Relaxed structures: amorphous Ga46In35Zn19 oxide

A learned potential made each cell by melting and quenching, and DFT then relaxed it at 0 K.

A cell of the glass, with its volume free (Ga19In15O59Zn8), relaxed in r2SCAN+rVV10:
101
Lattice="10.6679 0 0 0 10.6679 0 0 0 10.6679" pbc="T T T"
O 2.444 1.859 0.469
O 0.055 4.014 0.46
In 1.696 8.388 0.535
O 3.556 4.506 0.604
In 5.711 3.752 0.668
O 9.15 8.304 0.695
O 7.314 0.089 0.903
O 9.981 1.077 1.159
Ga 9.395 2.822 1.173
In 7.449 7.061 1.197
Ga 3.895 0.561 1.297
Ga 1.127 0.766 1.306
O 3.374 7.441 1.285
O 5.798 5.77 1.368
In 0.305 5.762 1.719
O 2.44 10.108 1.8
O 5.078 9.86 1.985
O 4.565 2.131 2.102
Zn 2.785 3.022 2.207
O 6.878 3.428 2.326
Zn 3.488 5.624 2.267
O 9.006 6.155 2.364
O 0.829 7.708 2.408
Ga 6.787 10.205 2.624
O 1.696 4.604 2.795
O 1.466 1.696 3.003
O 9.531 3.255 2.951
O 7.597 8.583 3.043
In 9.745 8.525 3.128
In 3.493 8.581 3.115
Ga 5.851 2.468 3.575
In 8.044 4.739 3.568
O 7.118 0.897 3.747
O 10.026 10.5 3.782
O 3.388 6.579 3.905
Zn 8.964 1.553 3.963
Zn 0.585 3.386 3.983
O 6.661 6.23 4.345
O 4.657 3.938 4.446
Ga 0.952 0.598 4.515
O 2 9.556 4.473
O 4.913 8.984 4.636
O 7.419 3.071 4.843
Zn 6.627 8.117 4.768
O 4.858 1.454 4.914
Ga 2.52 5.679 5.241
O 10.056 8.018 5.244
O 10.474 2.011 5.292
O 9.329 4.921 5.357
Ga 5.47 5.344 5.359
O 1.976 3.919 5.493
Ga 3.588 2.763 5.567
O 2.344 1.312 5.702
In 3.729 10.371 5.659
Zn 6.576 1.126 5.822
Ga 1.261 8.55 5.901
O 1.285 6.653 6.223
O 7.239 9.907 6.15
Ga 9.79 6.415 6.289
Ga 8.168 3.713 6.39
O 4.034 5.896 6.419
In 9.075 9.228 6.774
O 0.354 10.031 6.754
O 6.666 4.913 6.876
O 8.118 7.272 6.911
O 2.859 8.833 6.901
In 0.832 2.713 7.043
O 6.914 2.395 7.314
O 4.839 0.16 7.378
O 4.004 3.025 7.397
Ga 3.872 7.438 7.448
O 9.45 3.312 7.642
Ga 6.146 9.595 7.652
O 5.66 7.826 7.774
Ga 5.578 3.729 8.06
O 10.258 6.212 8.114
Ga 6.977 6.422 8.191
O 1.72 1.312 8.387
Zn 1.52 6.031 8.465
O 1.269 4.11 8.644
Ga 0.479 10.61 8.575
In 3.775 1.348 8.775
O 9.716 8.969 8.764
O 9.556 0.893 8.977
In 7.641 1.713 9.104
O 5.69 5.287 9.146
O 3.066 7.007 9.052
O 7.034 10.303 9.088
In 9.71 4.466 9.313
O 5.538 2.536 9.62
Ga 9.692 7.374 9.647
O 8.215 6.181 9.725
O 4.318 10.632 10.24
Zn 2.002 3.605 10.323
O 0.62 6.705 10.439
O 0.832 10.076 10.385
O 8.205 3.224 10.457
In 4.57 6.546 10.451
O 6.121 8.029 10.522
Ga 5.951 9.835 10.631
In 9.134 10.217 10.578

A cell of the glass, with its volume free (Ga20In14O59Zn8), relaxed in r2SCAN+rVV10:
101
Lattice="10.8331 0 0 0 10.8331 0 0 0 10.8331" pbc="T T T"
Ga 2.063 5.315 0.122
Zn 2.788 10.631 0.073
O 3.787 4.624 0.155
O 7.444 0.705 0.403
O 7.122 8.869 0.429
In 1.072 2.184 0.551
O 10.102 6.455 0.573
O 9.95 9.381 0.55
O 8.391 3.559 0.678
Ga 4.058 2.554 0.886
O 6.979 6.05 0.988
In 5.634 10.02 1.341
Ga 8.488 1.886 1.398
O 10.219 1.421 1.544
O 1.894 0.417 1.695
In 6.677 4.102 1.685
O 1.99 5.993 1.822
O 4.83 1.113 1.926
O 2.638 2.979 2.085
In 0.059 10.338 2.138
In 0.073 6.862 2.374
O 1.115 8.608 2.486
Ga 7.577 6.749 2.565
O 4.231 9.046 2.708
O 7.597 2.088 3.026
O 5.085 4.377 2.967
O 9.026 7.765 3.002
In 3.059 4.801 3.083
Zn 2.979 1.252 3.193
O 6.763 9.86 3.359
O 7.871 5.049 3.453
Ga 2.609 8.704 3.492
Zn 6.021 0.954 3.645
O 6.248 7.101 3.819
O 0.241 5.738 4.063
Ga 5.426 8.732 4.091
O 9.93 10.621 4.087
In 8.374 8.999 4.521
O 2.936 7.203 4.565
O 4.301 0.82 4.671
In 8.925 1.674 4.715
In 6.108 5.06 4.719
O 1.72 1.647 4.77
O 10.17 3.314 4.779
O 2.045 9.921 4.762
O 2.41 4.494 5.076
In 9.308 5.223 5.099
Ga 1.072 3.2 5.382
Ga 1.302 6.487 5.419
O 7.092 0.839 5.489
O 0.236 8.083 5.512
Ga 0.244 9.937 5.511
O 4.989 3.577 5.73
O 5.05 8.938 5.831
Ga 2.677 0.442 5.863
O 8.31 7.147 5.941
O 7.628 4.607 6.289
O 5.082 6.124 6.346
Ga 3.868 7.61 6.331
In 5.304 1.651 6.399
O 9.137 9.54 6.391
Ga 3.742 4.708 6.555
O 9.317 1.635 6.829
O 10.652 5.855 6.762
O 2.507 6.273 6.923
Ga 9.876 7.653 6.941
O 0.928 10.799 6.99
O 1.095 3.319 7.31
In 7.923 0.137 7.392
O 3.56 1.034 7.36
In 6.956 6.532 7.469
Ga 7.573 3.665 7.874
O 3.415 8.613 7.909
O 6.673 2.111 8.002
Ga 10.432 2.425 8.025
Zn 1.162 5.213 8.066
O 3.624 3.943 8.254
O 0.056 8.348 8.363
Zn 2.544 2.215 8.509
O 6.187 10.553 8.518
O 9.234 3.683 8.671
Ga 0.231 10.446 8.726
O 6.487 4.878 8.838
O 5.86 7.618 8.82
Ga 4.968 9.219 8.831
Ga 1.915 8.132 8.861
O 9.165 10.487 9.036
O 8.627 6.719 9.076
O 0.515 1.448 9.302
O 1.692 6.43 9.535
Ga 4.901 4.284 9.553
Zn 6.247 1.302 9.744
O 1.548 9.671 9.824
Zn 10.042 7.855 10.105
In 9.441 4.901 10.317
Zn 7.024 7.188 10.296
O 2.985 1.784 10.386
O 0.704 4.077 10.535
O 4.419 9.765 10.514
O 5.649 2.93 10.746
Ga 8.413 10.044 10.677

A cell of the glass, with its volume free (Ga19In15O59Zn8), relaxed in r2SCAN+rVV10:
101
Lattice="10.8436 0 0 0 10.8436 0 0 0 10.8436" pbc="T T T"
O 1.389 5.039 0.266
Ga 9.967 9.395 0.331
Zn 0.995 0.737 0.399
O 8.993 4.873 0.403
Zn 4.066 0.366 0.602
Ga 2.025 8.577 0.698
O 0.464 2.573 0.781
O 5.775 8.089 1.191
In 2.515 3.273 1.348
O 4.568 4.128 1.319
O 0.725 9.812 1.314
Zn 6.164 2.732 1.513
O 5.522 0.957 1.641
O 8.505 1.491 1.604
O 2.543 1.109 1.697
O 8.811 9.401 1.731
In 5.759 5.84 1.884
Zn 1.177 5.897 1.966
O 2.332 7.444 2.067
Ga 7.303 8.426 2.131
Zn 10.066 2.529 2.221
Ga 8.914 5.416 2.219
O 6.948 4.107 2.579
O 10.358 6.572 2.623
O 7.6 6.672 2.686
O 1.917 4.357 2.995
In 8.711 0.057 3.252
In 5.196 10.708 3.322
In 1.602 10.8 3.309
O 9.488 3.981 3.352
O 3.463 9.649 3.358
O 4.704 6.64 3.451
O 6.911 9.631 3.534
O 10.576 1.145 3.625
Ga 3.293 7.823 3.613
Ga 7.83 3.478 4.094
In 10.692 7.54 4.387
O 7.762 1.627 4.472
Ga 2.583 4.927 4.569
O 1.127 9.205 4.626
O 9.352 9.315 4.682
O 2.091 6.765 4.763
O 4.956 1.195 4.927
O 1.959 1.166 5.015
In 5.757 6.21 5.184
In 0.257 2.433 5.361
O 7.257 4.639 5.386
O 4.246 4.758 5.38
Ga 6.603 1.06 5.814
O 4.502 7.888 5.849
Zn 7.862 8.848 5.808
O 1.639 3.992 5.875
Ga 3.457 1.001 6.001
O 10.104 6.568 6.246
O 7.295 7.089 6.221
In 10.739 9.973 6.191
O 9.738 3.775 6.299
O 6.531 10.152 6.38
Ga 8.449 5.604 6.493
In 2.597 7.666 6.722
O 10.46 1.017 6.891
Zn 0.402 4.954 7.047
O 3.636 10.335 7.034
Ga 5.159 9.096 7.142
O 6.886 2.12 7.236
In 3.659 4.28 7.27
O 3.543 2.229 7.374
O 0.992 8.717 7.456
O 9.073 9.238 7.492
Zn 8.504 3.054 7.576
O 2.418 5.852 7.826
O 8.177 4.944 8.271
In 10.286 7.674 8.448
O 3.746 8.345 8.442
O 6.275 8.644 8.639
Ga 10.717 1.277 8.706
O 0.959 2.852 8.66
O 5.192 4.054 8.655
O 0.06 5.704 8.835
In 5.793 1.933 8.949
Ga 7.864 9.546 8.894
Ga 3.098 10.042 8.906
Ga 2.629 2.009 8.99
O 1.628 0.378 9.256
O 9.31 2.478 9.312
O 4.188 0.747 9.505
O 7.273 0.311 9.592
Ga 1.857 6.192 9.672
Ga 7.569 4.704 9.998
O 8.981 8.391 9.979
In 5.056 7.802 10.122
O 10.014 0.214 10.226
O 3.237 3.179 10.232
In 10.653 4.014 10.152
O 1.042 7.843 10.164
Ga 4.527 4.623 10.312
O 3.632 6.269 10.32
O 6.951 2.909 10.468
Ga 8.378 1.402 10.613
O 6.181 5.751 10.606
O 3.454 9.451 10.787

A cell of the glass, with its volume free (Ga19In15O59Zn8), relaxed in r2SCAN+rVV10:
101
Lattice="10.8964 0 0 0 10.8964 0 0 0 10.8964" pbc="T T T"
O 7.594 4.453 0.21
Ga 5.782 4.243 0.305
In 4.317 1.427 0.35
Zn 7.867 2.46 0.377
O 3.14 7.937 0.606
O 0.659 0.498 0.834
O 10.574 3.43 0.779
O 9.494 9.789 0.986
Zn 1.276 2.253 1.092
O 5.926 2.504 1.118
O 8.237 7.259 1.141
Ga 7.789 9.063 1.072
O 4.641 5.266 1.333
Ga 2.825 4.854 1.37
O 5.784 8.104 1.771
In 10.215 7.034 1.894
O 4.382 10.856 1.884
O 0.898 8.551 2.005
Ga 0.133 10.244 2.159
O 8.361 2.333 2.253
O 2.223 3.437 2.353
Ga 9.711 3.567 2.403
Ga 2.559 7.833 2.38
O 1.893 6.093 2.488
In 5.755 6.229 2.811
O 7.333 9.874 2.817
Ga 5.271 9.521 2.868
Zn 6.431 2.798 3.065
O 9.741 5.321 3.075
Zn 8.351 0.695 3.224
O 6.991 4.632 3.273
O 1.756 0.388 3.412
In 3.661 0.933 3.647
O 3.899 8.243 3.597
O 10.068 0.008 3.665
O 4.577 2.712 3.702
O 9.851 8.128 3.716
O 10.797 2.93 3.809
In 1.281 4.539 3.931
Ga 8.13 8.666 4.044
O 7.112 7.155 4.106
Ga 0.416 1.252 4.326
Ga 8.249 5.52 4.353
O 4.505 5.69 4.473
O 5.057 10.4 4.541
O 7.161 1.459 4.634
Ga 4.33 3.912 5.113
O 0.649 5.948 5.339
Ga 4.283 7.349 5.268
Ga 10.541 7.445 5.314
O 2.524 3.952 5.528
O 8.539 4.203 5.637
Ga 6.51 10.878 5.578
O 7.914 9.565 5.682
O 8.918 6.702 5.837
O 0.559 0.919 6.095
Ga 7.493 2.782 6.079
O 5.642 3.235 6.174
O 2.806 7.513 6.281
O 10.859 8.832 6.497
O 5.639 7.485 6.621
In 9.759 10.644 6.664
O 8.7 1.468 6.806
Zn 7.541 7.769 6.791
In 1.952 5.531 6.951
Zn 9.006 5.218 7.246
O 6.006 0.034 7.343
In 1.85 8.843 7.549
O 2.747 10.699 7.534
In 1.617 1.761 7.68
O 3.475 2.497 7.89
O 7.362 3.126 8.037
O 3.729 5.448 8.062
In 5.481 2.385 8.155
Ga 4.869 6.844 8.198
Ga 4.403 10.402 8.226
O 1.394 3.927 8.336
O 0.994 6.904 8.299
O 8.538 6.948 8.353
Ga 9.055 2.35 8.493
Zn 10.109 8.102 8.511
O 9.041 9.857 8.508
O 10.77 1.434 8.758
O 9.526 4.195 8.764
O 4.121 8.595 8.795
Zn 7.284 10.687 9.105
Ga 3.141 3.91 9.227
O 0.711 9.19 9.439
O 5.111 0.6 9.55
O 4.936 3.664 9.741
O 5.928 6.626 9.729
O 8.398 1.251 9.94
In 0.225 4.528 10.001
In 10.297 10.807 10.137
In 8.04 6.226 10.203
In 1.534 7.4 10.31
O 2.244 5.238 10.55
O 6.745 9.488 10.532
O 2.684 2.513 10.644
In 5.044 8.273 10.73
O 10.558 6.465 10.79

A cell of the glass, with its volume free (Ga19In15O59Zn8), relaxed in r2SCAN+rVV10:
101
Lattice="10.8626 0 0 0 10.8626 0 0 0 10.8626" pbc="T T T"
In 3.641 0.366 0.143
Zn 4.92 3.34 0.192
O 8.259 8.922 0.287
O 0.125 8.319 0.355
O 1.645 10.573 0.354
O 6.601 4.349 0.649
O 9.168 5.598 0.689
O 5.602 7.166 0.746
Ga 1.995 8.745 0.699
Ga 6.392 8.829 0.808
O 5.213 1.54 0.929
O 3.786 4.871 0.855
Ga 9.204 10.48 1.027
O 7.948 0.972 1.431
Ga 10.262 4.086 1.379
O 2.622 7.107 1.502
O 3.525 9.661 1.628
In 2.285 3.375 1.697
In 9.605 7.591 1.728
O 0.285 2.453 1.951
O 0.927 4.944 2.014
Ga 7.556 5.178 2.007
In 4.615 6.163 2.35
O 8.758 3.827 2.542
O 7.834 6.951 2.502
O 9.778 9.707 2.55
Zn 5.825 0.654 2.577
O 6.237 9.56 2.55
Ga 8.161 2.131 2.864
Ga 1.561 6.433 2.88
O 6.1 4.991 3.26
O 0.095 7.38 3.347
Ga 4.12 9.236 3.29
O 3.174 2.716 3.46
O 1.346 0.528 3.744
Ga 0.289 2.055 3.71
In 0.616 9.44 3.741
O 3.004 5.625 3.814
Zn 6.958 8.045 3.802
O 6.608 2 3.887
O 4.993 7.671 3.925
O 4.506 0.082 4.142
O 2.529 8.581 4.128
O 9.4 1.712 4.213
Ga 2.97 1.099 4.409
Ga 2.771 4.054 4.891
O 1.04 3.211 4.994
In 6.074 4.148 5.085
O 7.957 7.413 5.347
Zn 5.883 0.796 5.393
In 3.619 7.091 5.483
O 10.568 9.52 5.611
Ga 8.482 1.736 5.82
O 4.292 3.422 5.785
Ga 9.598 7.917 5.949
O 7.624 0.112 6.044
O 2.545 0.89 6.21
O 0.297 7.083 6.313
O 7.417 3.168 6.394
O 2.584 5.391 6.378
O 5.489 5.89 6.387
In 0.97 2.201 6.854
Zn 1.262 8.814 6.858
O 3.056 8.321 7.01
O 9.818 1.421 7.082
Zn 9.588 10.366 7.113
In 6.955 7.252 7.216
O 5.468 1.306 7.26
O 8.743 8.644 7.601
O 5.863 8.945 7.622
Ga 3.68 1.264 7.676
In 4.061 4.677 7.741
In 0.911 5.701 7.674
Zn 6.74 10.599 7.839
O 0.243 3.794 7.929
O 2.865 2.89 8.029
Ga 6.802 2.793 8.18
O 0.262 9.564 8.38
In 4.157 8.778 8.741
O 0.84 1.545 8.936
O 3.377 10.811 8.935
O 7.487 1.192 8.985
O 5.468 3.743 9.048
O 8.299 3.69 9.023
O 7.776 6.463 9.019
O 4.512 6.402 9.086
O 10.429 6.395 9.076
In 9.609 2.1 9.239
O 2.196 5.1 9.352
Ga 1.57 3.282 9.49
In 9.68 8.269 9.472
Ga 9.264 5.132 9.68
Ga 0.758 10.751 9.68
O 2.688 8.048 9.983
In 6.2 5.744 10.086
O 9.835 0.239 10.291
O 10.621 3.645 10.444
O 5.605 9.984 10.43
Ga 3.1 6.267 10.484
Zn 6.695 0.798 10.693
O 2.815 2.483 10.792

A cell of the glass, with its volume free (Ga20In14O59Zn8), relaxed in r2SCAN+rVV10:
101
Lattice="10.7652 0 0 0 10.7652 0 0 0 10.7652" pbc="T T T"
O 10.249 0.452 0.128
In 3.689 3.207 0.16
O 6.252 7.181 0.216
Zn 3.249 0.363 0.445
O 4.972 1.487 0.386
Ga 4.757 6.02 0.38
O 9.14 8.823 0.69
Ga 2.476 8.317 0.774
Ga 9.499 2.034 0.881
In 6.618 3.015 1.048
O 2.297 1.895 1.065
O 8.554 3.83 1.201
Ga 0.037 9.788 1.233
O 1.302 6.962 1.32
In 7.995 7.129 1.277
O 7.865 1.238 1.396
O 3.93 7.402 1.438
O 3.617 4.811 1.532
Ga 7.969 10.145 1.515
O 1.854 9.737 1.967
O 0.801 4.311 2.064
Ga 2.072 5.636 2.268
Ga 1.404 2.589 2.472
O 6.739 9.187 2.534
O 10.312 2.092 2.638
O 5.704 3.335 2.807
Zn 5.14 7.988 2.81
O 9.698 10.061 2.779
In 9.654 4.413 3.021
O 8.95 6.517 3.043
O 5.82 6.201 3.207
Ga 4.605 4.733 3.44
Ga 2.133 9.232 3.757
Ga 9.571 0.783 3.858
O 2.959 5.544 3.881
O 2.3 2.426 4.029
Zn 6.425 10.426 3.996
O 1.221 7.679 4.128
O 3.967 8.985 4.051
O 7.818 1.003 4.256
Zn 7.263 5.988 4.362
In 6.623 2.743 4.625
O 8.149 4.225 4.593
In 9.944 7.607 4.578
O 0.05 4.547 4.794
O 5.278 1.049 4.888
O 1.653 10.536 4.915
Zn 3.303 1.007 5.022
O 4.921 3.971 5.146
O 10.368 1.232 5.46
In 1.015 2.896 5.613
In 2.115 6.367 5.561
O 6.3 9.346 5.711
O 9.645 9.294 5.712
O 8.252 6.748 5.816
Ga 4.468 8.924 5.87
O 0.097 6.55 6.349
Ga 0.37 10.313 6.299
In 9.369 4.872 6.45
O 3.905 7.277 6.462
O 3.794 10.444 6.638
O 2.702 2.201 6.729
O 7.384 2.445 6.732
In 6.209 0.564 6.789
Ga 4.089 3.684 6.755
In 7.889 8.547 6.921
Zn 9.144 1.578 7.021
O 2.641 4.916 6.989
O 10.533 3.224 7.311
O 1.325 8.97 7.357
O 5.487 4.811 7.601
O 7.99 10.642 7.7
O 4.988 2.358 7.838
Ga 4.975 6.523 7.829
Ga 0.157 7.621 7.833
Ga 3.687 0.989 7.95
O 10.653 0.462 8.009
O 6.151 7.896 8.095
Ga 6.73 3.53 8.193
O 8.292 4.643 8.357
O 9.325 8.233 8.485
O 5.273 10.739 8.701
Ga 2.364 5.386 8.78
In 0.848 2.238 8.905
O 0.86 6.366 9.001
Zn 1.924 9.731 8.997
O 2.43 0.84 9.284
O 3.853 6.399 9.406
In 9.243 10.119 9.366
O 2.328 3.702 9.469
O 7.261 2.445 9.675
In 5.555 8.833 9.841
Ga 6.274 0.923 9.925
Ga 9.053 4.438 10.053
O 10.226 3.026 10.221
O 0.879 8.902 10.446
O 3.562 9.379 10.374
O 7.162 10.123 10.458
O 5.497 4.357 10.595
Zn 0.039 7.044 10.643
O 9.21 6.094 10.745
